Relaxed structures: Fm-3m ZrO2(110) on Ia-3 Lu2O3(110)

4 cells of ZrO2(110) on 1 of Lu2O3(110), with [1-11] along [1-1-1]; the film is strained by +0.8% and +0.8% in the plane and −0.4% along its normal. The learned potential PET-MAD placed the film on the substrate, for up to three pairs of terminations. DFT then relaxed up to 6 Å on each side of the interface, with the rest of the substrate held and the rest of the film rigid, and the same atoms of each slab alone.

The interface (40 Lu, 148 O and 44 Zr atoms), relaxed in r2SCAN+rVV10:
232
Lattice="8.8676 0 0 -2.9559 8.3605 0 0 0 50.4" pbc="T T F"
O 4.967 0.748 6.975
Lu 1.667 4.94 7.048
O 5.231 7.742 6.976
O 3.803 4.956 7.053
O -0.438 5.33 7.143
Lu 4.214 2.812 7.24
O 1.951 2.932 7.317
Lu -1.708 7.018 7.26
Lu 7.052 1.133 7.42
O 6.278 3.157 7.368
Lu 4.241 6.384 8.554
O -0.742 8.266 8.585
O 1.949 6.173 8.715
Lu -1.437 4.136 8.805
O -0.464 2.188 8.87
Lu 1.444 8.334 8.888
O 6.373 6.112 8.983
O 6.568 0.085 9.245
Lu 1.635 1.945 9.186
O 3.904 2.103 9.23
Lu -1.287 7.152 10.547
O 6.369 3.146 10.595
O 3.954 5.439 10.568
O -0.446 5.077 10.689
Lu 7.564 1.327 10.759
O 1.973 3.367 10.848
Lu 1.678 5.506 10.78
O 0.82 0.745 10.945
O 0.807 7.6 10.931
Lu 4.249 3.291 10.996
Lu 7.194 4.319 12.349
O 3.788 8.356 12.27
O -2.252 6.504 12.355
O 3.659 1.77 12.505
Lu 1.478 2.09 12.589
Lu 4.434 6.27 12.589
O -0.704 2.41 12.674
O 2.252 6.037 12.825
Lu 1.674 8.222 12.83
O 5.079 4.185 12.909
Lu 7.586 0.906 14.159
O 2.123 3.41 14.236
O -0.832 4.946 14.244
O 0.971 0.819 14.321
Lu 4.238 2.858 14.4
Lu -1.674 7.038 14.4
O 0.449 7.459 14.479
O 5.463 1.048 14.564
Lu 1.282 5.364 14.64
O 4.941 7.134 14.556
O 5.208 4.094 15.89
O 7.896 2.046 15.975
Lu 1.282 2.229 15.97
O 2.507 6.411 16.125
Lu 4.434 0 16.21
Lu -1.478 4.18 16.21
O 3.405 1.95 16.295
Lu 4.63 6.132 16.45
O -1.985 6.315 16.445
O 0.703 4.267 16.53
Lu 4.63 2.997 17.78
O 5.463 0.901 17.941
O 0.971 1.226 17.864
O 0.449 7.312 17.856
Lu 7.586 1.322 18.02
Lu 1.674 5.503 18.02
O 4.941 7.541 18.099
O 6.744 3.414 18.176
O 3.788 4.951 18.184
Lu -1.674 7.454 18.26
O 0.848 4.187 19.515
Lu 4.224 0.139 19.599
O 3.643 2.32 19.575
O 6.619 5.943 19.743
Lu 1.47 2.1 19.811
Lu 4.434 6.263 19.855
O 2.258 6.597 19.926
O 8.167 1.858 20.046
Lu -1.264 4.036 20.054
O 2.112 0.007 20.159
Lu 1.692 5.112 21.434
O 4.988 0.762 21.519
O 5.098 7.56 21.498
Lu 4.214 2.872 21.599
O 3.913 5.015 21.602
Lu -1.669 7.008 21.618
O 6.354 3.254 21.683
Lu 7.132 1.143 21.818
O 1.937 2.963 21.767
O -0.427 5.205 21.783
O -0.781 8.221 23.22
O -0.541 2.095 23.414
Lu -1.434 4.106 23.4
O 1.96 6.176 23.384
Lu 4.261 6.423 23.355
O 6.418 6.032 23.47
Lu 4.419 0.044 23.638
O 6.568 0.101 23.596
Lu 1.593 1.924 23.628
O 3.845 2.223 23.613
Zr -1.548 7.171 25.012
O 6.434 3.198 25.077
O -0.53 5.069 25.107
O 3.781 5.104 25.099
O 1.94 3.265 25.226
Zr 7.405 1.036 25.294
O 5.107 7.331 25.26
O 0.873 0.825 25.416
Zr 4.421 3.155 25.383
Zr 1.579 5.377 25.381
O 0.554 7.36 25.419
O 5.195 1.007 25.487
O -0.657 2.354 26.869
O -1.977 6.456 26.929
O 2.437 6.468 26.934
Zr -1.396 4.29 27.023
Zr 4.565 6.367 27.032
Zr 4.425 0.038 27.126
Zr 1.46 2.146 27.08
O 3.698 2.392 27.066
O 5.339 4.394 27.143
O 6.883 0.161 27.154
O 0.842 4.429 27.175
O 2.428 0.326 27.453
O 0.578 1.031 28.851
O 5.086 1.027 28.874
Zr 7.383 1.116 28.916
O 2.166 3.059 28.912
O 6.627 3.054 28.859
Zr 4.462 3.219 28.903
O -0.872 5.189 28.866
O 3.614 5.172 28.878
O 0.754 7.169 28.897
O 5.217 7.161 28.852
Zr -1.425 7.382 28.856
Zr 1.522 5.233 28.952
O 2.265 0.079 30.679
Zr 4.479 0.078 30.679
O 6.695 0.074 30.679
O -0.691 2.17 30.679
Zr 1.523 2.168 30.679
O 3.739 2.165 30.679
Zr -1.433 4.258 30.679
O 0.783 4.255 30.679
O 5.22 4.26 30.679
O -2.173 6.345 30.679
O 2.265 6.35 30.679
Zr 4.479 6.348 30.679
O 0.783 1.119 32.467
O 5.221 1.125 32.467
Zr 7.435 1.123 32.468
O 2.265 3.215 32.467
Zr 4.479 3.213 32.468
O 6.695 3.21 32.467
O -0.691 5.305 32.467
Zr 1.523 5.303 32.468
O 3.739 5.3 32.467
Zr -1.433 7.394 32.468
O 0.783 7.39 32.467
O 5.22 7.395 32.467
O 2.265 0.079 34.256
Zr 4.479 0.078 34.256
O 6.695 0.074 34.256
O -0.691 2.17 34.256
Zr 1.523 2.168 34.256
O 3.739 2.165 34.256
Zr -1.433 4.258 34.256
O 0.783 4.255 34.256
O 5.22 4.26 34.256
O -2.173 6.345 34.256
O 2.265 6.35 34.256
Zr 4.479 6.348 34.256
O 0.783 1.119 36.044
O 5.221 1.125 36.044
Zr 7.435 1.123 36.045
O 2.265 3.215 36.044
Zr 4.479 3.213 36.045
O 6.695 3.21 36.044
O -0.691 5.305 36.044
Zr 1.523 5.303 36.045
O 3.739 5.3 36.044
Zr -1.433 7.394 36.045
O 0.783 7.39 36.044
O 5.22 7.395 36.044
O 2.265 0.079 37.833
Zr 4.479 0.078 37.834
O 6.695 0.074 37.833
O -0.691 2.17 37.833
Zr 1.523 2.168 37.834
O 3.739 2.165 37.833
Zr -1.433 4.258 37.834
O 0.783 4.255 37.833
O 5.22 4.26 37.833
O -2.173 6.345 37.833
O 2.265 6.35 37.833
Zr 4.479 6.348 37.834
Zr 7.455 1.148 39.513
Zr 4.5 3.239 39.513
Zr 1.544 5.329 39.513
Zr -1.412 7.419 39.513
O 5.403 1.382 39.56
O 2.447 3.472 39.56
O -0.509 5.562 39.56
O 5.403 7.652 39.56
O 0.955 1.365 39.685
O 6.867 3.455 39.685
O 3.911 5.545 39.685
O 0.955 7.635 39.685
O 3.491 1.812 41.508
O 7.942 1.844 41.46
O 0.535 3.902 41.508
O 4.986 3.934 41.46
O 2.03 6.024 41.46
O 6.447 5.992 41.508
O -0.925 8.114 41.46
O 3.491 8.083 41.508
Zr 1.347 1.916 41.733
Zr 7.259 4.006 41.733
Zr 4.303 6.096 41.733
Zr 1.347 8.186 41.733
Zr 7.231 0.834 43.027
Zr 4.275 2.924 43.027
Zr 1.319 5.014 43.027
Zr -1.637 7.104 43.027
O 0.603 0.87 43.302
O 5.115 0.972 43.348
O 6.514 2.96 43.302
O 2.159 3.062 43.348
O 3.559 5.05 43.302
O -0.797 5.153 43.348
O 0.603 7.141 43.302
O 5.115 7.243 43.348

The strained slab of Fm-3m ZrO2(110) alone (88 O and 44 Zr atoms), relaxed in r2SCAN+rVV10:
132
Lattice="8.8676 0 0 -2.9559 8.3605 0 0 0 32" pbc="T T F"
O 0.884 1.262 6.928
O 6.797 3.351 6.927
O 3.84 5.442 6.928
O 0.885 7.532 6.927
O 5.389 1.362 6.974
O 2.434 3.452 6.975
O -0.523 5.542 6.974
O 5.39 7.632 6.975
Zr 7.62 1.381 7.241
Zr 4.664 3.471 7.24
Zr 1.708 5.562 7.241
Zr -1.248 7.651 7.241
Zr 4.637 0.298 8.536
Zr 1.681 2.388 8.536
Zr -1.275 4.478 8.536
Zr 4.637 6.569 8.536
O 6.887 0.344 8.791
O 2.474 0.374 8.782
O 3.931 2.434 8.791
O -0.482 2.464 8.783
O 0.975 4.525 8.791
O 5.43 4.554 8.782
O -1.981 6.615 8.792
O 2.474 6.644 8.783
O 5.045 0.874 10.575
O 2.089 2.965 10.575
O -0.867 5.054 10.574
O 5.045 7.146 10.575
O 0.598 0.857 10.697
Zr 7.41 1.087 10.727
O 6.51 2.948 10.696
Zr 4.455 3.177 10.727
O 3.554 5.037 10.697
Zr 1.498 5.267 10.727
O 0.599 7.128 10.697
Zr -1.457 7.357 10.727
O 2.258 0.069 12.42
Zr 4.472 0.068 12.421
O 6.688 0.064 12.42
O -0.698 2.159 12.42
Zr 1.516 2.158 12.421
O 3.732 2.154 12.42
Zr -1.439 4.248 12.421
O 0.776 4.244 12.42
O 5.214 4.249 12.42
O -2.18 6.334 12.42
O 2.258 6.339 12.42
Zr 4.472 6.338 12.421
O 0.776 1.109 14.209
O 5.214 1.114 14.209
Zr 7.428 1.113 14.209
O 2.258 3.204 14.209
Zr 4.472 3.203 14.209
O 6.688 3.199 14.209
O -0.698 5.294 14.209
Zr 1.516 5.293 14.209
O 3.732 5.289 14.209
Zr -1.439 7.383 14.209
O 0.776 7.379 14.209
O 5.214 7.384 14.209
O 2.258 0.069 15.998
Zr 4.472 0.068 15.998
O 6.688 0.064 15.998
O -0.698 2.159 15.998
Zr 1.516 2.158 15.998
O 3.732 2.154 15.998
Zr -1.439 4.248 15.998
O 0.776 4.244 15.998
O 5.214 4.249 15.998
O -2.18 6.334 15.998
O 2.258 6.339 15.998
Zr 4.472 6.338 15.998
O 0.776 1.109 17.786
O 5.214 1.114 17.786
Zr 7.428 1.113 17.787
O 2.258 3.204 17.786
Zr 4.472 3.203 17.787
O 6.688 3.199 17.786
O -0.698 5.294 17.786
Zr 1.516 5.293 17.787
O 3.732 5.289 17.786
Zr -1.439 7.383 17.787
O 0.776 7.379 17.786
O 5.214 7.384 17.786
O 2.258 0.069 19.575
Zr 4.472 0.068 19.575
O 6.688 0.064 19.575
O -0.698 2.159 19.575
Zr 1.516 2.158 19.575
O 3.732 2.154 19.575
Zr -1.439 4.248 19.575
O 0.776 4.244 19.575
O 5.214 4.249 19.575
O -2.18 6.334 19.575
O 2.258 6.339 19.575
Zr 4.472 6.338 19.575
Zr 7.449 1.138 21.254
O 5.396 1.371 21.301
Zr 4.493 3.228 21.254
O 2.44 3.461 21.301
Zr 1.537 5.318 21.254
O -0.516 5.551 21.301
Zr -1.419 7.408 21.254
O 5.396 7.641 21.301
O 0.948 1.354 21.426
O 6.86 3.445 21.426
O 3.904 5.535 21.426
O 0.948 7.625 21.426
O 3.484 1.802 23.25
O 7.936 1.833 23.201
O 0.528 3.892 23.25
O 4.98 3.923 23.201
O 2.024 6.013 23.201
O 6.44 5.982 23.25
O -0.932 8.104 23.201
O 3.484 8.072 23.25
Zr 1.341 1.905 23.475
Zr 7.253 3.995 23.475
Zr 4.297 6.085 23.475
Zr 1.341 8.176 23.475
Zr 7.224 0.823 24.768
Zr 4.268 2.913 24.768
Zr 1.313 5.004 24.768
Zr -1.643 7.094 24.768
O 0.596 0.86 25.044
O 6.508 2.95 25.044
O 3.552 5.04 25.044
O 0.596 7.13 25.044
O 5.108 0.962 25.09
O 2.152 3.052 25.09
O -0.804 5.142 25.09
O 5.108 7.232 25.09

The interface (40 Lu, 148 O and 44 Zr atoms), relaxed in r2SCAN+rVV10:
232
Lattice="8.8676 0 0 -2.9559 8.3605 0 0 0 50.4" pbc="T T F"
O 0.826 4.126 6.911
O 3.718 2.289 6.995
Lu 4.181 0.213 7.142
O 6.438 5.718 7.134
O 2.374 6.754 7.152
Lu 1.488 2.146 7.316
Lu 4.46 6.322 7.352
O 2.187 0.006 7.535
O 8.203 1.874 7.503
Lu -1.201 4.028 7.494
Lu 1.667 5.172 8.584
O 5.077 0.771 8.923
O 3.911 5.049 8.894
Lu -1.661 7.018 8.913
O 5.08 7.588 8.865
Lu 4.254 2.891 8.998
O -0.438 5.22 9.15
O 1.996 2.998 9.193
O 6.369 3.281 9.161
Lu 7.225 1.225 9.257
O -0.718 8.261 10.513
O 1.968 6.208 10.591
Lu 4.228 6.411 10.64
O -0.435 2.232 10.786
Lu -1.466 4.191 10.857
O 6.359 6.129 10.933
Lu 1.472 8.357 10.872
Lu 1.685 1.959 11.085
O 3.935 2.155 11.092
O 6.63 0.071 11.197
Lu -1.282 7.177 12.443
O 6.361 3.132 12.519
O 3.927 5.407 12.527
O -0.449 5.082 12.604
Lu 7.586 1.322 12.683
Lu 1.674 5.503 12.683
O 0.832 0.77 12.847
O 1.985 3.361 12.762
O 0.832 7.595 12.839
Lu 4.238 3.274 12.923
O 3.788 8.356 14.174
Lu 7.194 4.319 14.253
O -2.252 6.504 14.258
O 3.659 1.77 14.408
Lu 1.478 2.09 14.493
Lu 4.434 6.27 14.493
O -0.704 2.41 14.578
O 2.252 6.037 14.728
Lu 1.674 8.222 14.733
O 5.079 4.185 14.813
Lu 7.586 0.906 16.063
O 2.123 3.41 16.139
O -0.832 4.946 16.147
O 0.971 0.819 16.224
Lu 4.238 2.858 16.303
Lu -1.674 7.038 16.303
O 0.449 7.459 16.382
O 5.463 1.048 16.467
Lu 1.282 5.364 16.544
O 4.941 7.134 16.459
O 5.208 4.094 17.794
O 7.896 2.046 17.879
Lu 1.282 2.229 17.873
O 2.507 6.411 18.029
Lu 4.434 0 18.113
Lu -1.478 4.18 18.113
O 3.405 1.95 18.198
O -1.985 6.315 18.348
O 0.703 4.267 18.433
Lu 4.63 6.132 18.354
O 0.979 1.205 19.739
Lu 4.639 2.987 19.686
O 0.448 7.325 19.773
O 5.465 0.892 19.852
Lu 7.593 1.306 19.902
Lu 1.669 5.514 19.945
O 4.929 7.531 20.011
O 6.751 3.395 20.061
O 3.776 4.943 20.082
Lu -1.683 7.442 20.164
O 0.842 4.173 21.437
Lu 4.235 0.141 21.516
O 3.726 2.34 21.529
O 6.588 5.942 21.628
Lu 1.529 2.099 21.672
Lu 4.396 6.244 21.732
O 2.217 6.589 21.849
O 8.208 1.8 21.928
Lu -1.267 4.034 21.927
O 2.129 0.022 22.047
Lu 1.584 5.032 23.424
O 5.072 7.455 23.434
O 5.014 0.753 23.494
O 3.828 5.049 23.473
Lu -1.664 7.078 23.532
O 2.012 2.863 23.626
O 6.514 3.205 23.584
O -0.555 5.263 23.627
Lu 7.179 1.053 23.678
Lu 4.301 2.92 23.658
O 2.002 6.305 25.125
Zr 4.35 6.179 25.224
O -0.812 8.235 25.222
O -0.592 1.869 25.258
Zr 7.368 4.204 25.34
O 6.455 6.102 25.332
Zr 4.514 0.027 25.508
O 3.648 1.942 25.477
O 0.671 4.065 25.549
O 5.055 4.08 25.496
O 3.63 8.239 25.515
Zr 1.54 2.195 25.563
O 6.869 3.192 27.111
Zr 1.463 5.285 27.113
O -0.703 5.417 27.137
O 3.639 5.541 27.075
Zr -1.474 7.339 27.103
Zr 7.479 1.025 27.159
O 0.87 1.171 27.223
O 5.293 1.18 27.204
Zr 4.489 3.109 27.17
O 2.382 3.293 27.211
O 0.853 7.426 27.181
O 5.348 7.458 27.229
O 0.659 4.081 28.898
O 5.094 4.091 28.893
Zr -1.453 4.203 28.945
Zr 4.447 6.299 28.932
O -0.802 8.225 28.939
O 3.629 8.251 28.945
O 3.62 1.951 29.005
O 8.079 1.976 28.978
Zr 1.498 2.094 29.013
O 6.573 6.132 28.997
O 2.135 6.169 28.984
Zr 1.491 8.347 29.009
O 0.767 1.069 30.746
O 5.205 1.074 30.746
Zr 7.419 1.073 30.747
O 2.249 3.164 30.746
Zr 4.463 3.163 30.747
O 6.679 3.159 30.746
O 3.723 5.25 30.746
O -0.707 5.255 30.746
Zr 1.507 5.253 30.747
Zr -1.449 7.343 30.747
O 0.767 7.34 30.746
O 5.205 7.345 30.746
O 2.249 0.029 32.535
Zr 4.463 0.028 32.535
O 6.679 0.024 32.535
O -0.707 2.119 32.535
Zr 1.507 2.118 32.535
O 3.723 2.114 32.535
Zr -1.449 4.208 32.535
O 0.767 4.205 32.535
O 5.205 4.209 32.535
O -2.189 6.295 32.535
O 2.249 6.3 32.535
Zr 4.463 6.298 32.535
O 0.767 1.069 34.323
O 5.205 1.074 34.324
Zr 7.419 1.073 34.324
O 2.249 3.164 34.324
Zr 4.463 3.163 34.324
O 6.679 3.159 34.323
O 3.723 5.25 34.323
O -0.707 5.255 34.324
Zr 1.507 5.253 34.324
Zr -1.449 7.343 34.324
O 0.767 7.34 34.323
O 5.205 7.345 34.324
O 2.249 0.029 36.112
Zr 4.463 0.028 36.113
O 6.679 0.024 36.112
O -0.707 2.119 36.112
Zr 1.507 2.118 36.113
O 3.723 2.114 36.112
Zr -1.449 4.208 36.113
O 0.767 4.205 36.112
O 5.205 4.209 36.112
O -2.189 6.295 36.112
O 2.249 6.3 36.112
Zr 4.463 6.298 36.113
O 0.767 1.069 37.901
O 5.205 1.074 37.901
Zr 7.419 1.073 37.901
O 2.249 3.164 37.901
Zr 4.463 3.163 37.901
O 6.679 3.159 37.901
O 3.723 5.25 37.901
O -0.707 5.255 37.901
Zr 1.507 5.253 37.901
Zr -1.449 7.343 37.901
O 0.767 7.34 37.901
O 5.205 7.345 37.901
Zr 4.484 0.053 39.58
O 2.431 0.286 39.627
Zr 1.528 2.143 39.58
O -0.525 2.376 39.627
Zr -1.428 4.233 39.58
O 5.387 4.466 39.627
Zr 4.484 6.323 39.58
O 2.431 6.557 39.627
O 6.851 0.27 39.752
O 3.895 2.36 39.752
O 0.939 4.45 39.752
O -2.017 6.54 39.752
O 4.971 0.748 41.527
O 2.015 2.839 41.527
O -0.941 4.929 41.527
O 4.971 7.019 41.527
O 0.52 0.717 41.575
O 6.431 2.807 41.575
O 3.475 4.897 41.575
O 0.519 6.987 41.575
Zr 7.243 0.821 41.801
Zr 4.288 2.911 41.801
Zr 1.332 5.001 41.801
Zr -1.624 7.091 41.801
Zr 1.303 1.829 43.094
Zr 7.215 3.919 43.094
Zr 4.259 6.009 43.094
Zr 1.304 8.099 43.094
O 3.543 1.865 43.369
O 8.055 1.967 43.416
O 0.587 3.955 43.369
O 5.099 4.057 43.416
O 6.499 6.045 43.369
O 2.143 6.147 43.416
O 3.543 8.135 43.369
O -0.813 8.238 43.416
